Relaxed structures: Fm-3m Ag(100) on Fm-3m GeTe(100)

2 cells of Ag(100) on 1 of GeTe(100), with [010] along [011]; the film is strained by +3.0% and +3.0% in the plane and −4.1% along its normal. The learned potential PET-MAD placed the film on the substrate, for up to three pairs of terminations. DFT then relaxed up to 6 Å on each side of the interface, with the rest of the substrate held and the rest of the film rigid, and the same atoms of each slab alone.

The interface (Ag12Ge8Te8), relaxed in r2SCAN+rVV10:
28
Lattice="4.2036 0 0 0 4.2036 0 0 0 46.08" pbc="T T F"
Te 0.001 4.084 6.523
Ge 2.103 2.269 6.695
Ge 4.2 0.091 9.357
Te 2.103 2.001 9.477
Te 0 0 12.5
Ge 2.102 2.102 12.5
Ge 0 0 15.472
Te 2.102 2.102 15.472
Te 0 0 18.444
Ge 2.102 2.102 18.444
Ge 0 0 21.417
Te 2.102 2.102 21.417
Ge 2.001 2.019 24.32
Te 0.02 4.199 24.345
Te 2.09 2.075 27.29
Ge 4.078 4.079 27.457
Ag 3.206 1.013 29.838
Ag 1.061 3.156 29.835
Ag 1.088 1.034 31.78
Ag 3.187 3.133 31.774
Ag 3.188 1.032 33.706
Ag 1.091 3.128 33.706
Ag 1.089 1.025 35.646
Ag 3.191 3.127 35.646
Ag 3.188 1.024 37.612
Ag 1.086 3.126 37.612
Ag 1.085 1.026 39.528
Ag 3.187 3.128 39.528

The strained slab of Fm-3m Ag(100) alone (Ag12), relaxed in r2SCAN+rVV10:
12
Lattice="4.2036 0 0 0 4.2036 0 0 0 23.04" pbc="T T F"
Ag 3.244 1.007 6.672
Ag 1.142 3.109 6.672
Ag 1.143 1.006 8.594
Ag 3.244 3.108 8.594
Ag 3.245 1.006 10.524
Ag 1.143 3.108 10.524
Ag 1.144 1.006 12.495
Ag 3.246 3.108 12.495
Ag 3.243 1.005 14.461
Ag 1.141 3.107 14.461
Ag 1.14 1.007 16.377
Ag 3.241 3.108 16.377
